Crystal record: Sr3Sn2GeF18 (Immm)

Sr3Sn2GeF18 was modelled from SrSnF6 (Fm-3m; itself a constructed crystal) by replacing 33.3% of the Sn by Ge in an ordered pattern.

Method
The geometry is from HSE06 (VASP, 520 eV cutoff) under symmetry constraints. Values from r2SCAN (VASP) and the machine-learned potential SevenNet-0 follow a separate relaxation.

Computing times, on virtual CPUs of a shared Intel Xeon server
Method | k-points | One run
HSE06 (VASP) | 2×2×2 | 9.1 min on 16 CPUs
r2SCAN (VASP) | 3×3×3 | 4 min on 12 CPUs
mBEEF (VASP) | 3×3×3 | 9 min on 6 CPUs
HSE03 (VASP) | 2×2×2 | 6.4 min on 16 CPUs
SevenNet-0 | n/a | under 1 s on 1 CPU
One run is the wall time to compute the 24-atom cell from scratch, at fixed geometry with those k-points, plus any analysis of its bands, orbitals and charges, which differs between methods. Semilocal runs correct the energies, forces and stresses of HSE06 (VASP) for a coarse k-mesh, and a single run's time leaves them out.

The HSE06 k-mesh is coarse, which can put its gap about 0.1 eV off.

Structure
{"space_group": "Immm (No. 71)", "abc_angstrom": [6.115, 8.679, 18.396], "angles": [90, 90, 90], "sites": [["F", "4g", 0, 0.2911, 0], ["F", "8l", 0, 0.2736, 0.3321], ["F", "8m", 0.2909, 0, 0.4309], ["F", "8m", 0.2731, 0, 0.0934], ["F", "8m", 0.2727, 0, 0.2455], ["Sr", "2a", 0, 0, 0], ["Sr", "4i", 0, 0, 0.3407], ["Ge", "2d", 0, 0.5, 0], ["Sn", "4j", 0.5, 0, 0.1697]]}

Properties
Method | Band gap (eV) | Formation energy (eV/atom) | Volume per atom (Å³) | Harmonic-mean electron mass (m_e)
HSE06 | 7.99 | −3.214 | 20.34 | n/a
r2SCAN | 6.58 | −3.313 | 20.25 | 0.752
SevenNet-0 | n/a | −3.040 | 20.62 | n/a

In HSE06 the gap is direct in this ordered cell; the valence edge is mainly F p. TASK in the program GPAW has no result, as it didn't converge within the allowed steps.

Stability
At 0 K, SevenNet-0 finds it unstable, with imaginary vibration at the zone centre (down to 44i cm⁻¹). Its HSE06 energy of mixing from SrSnF6 and SrGeF6 in the Fm-3m structure is +3 meV/atom.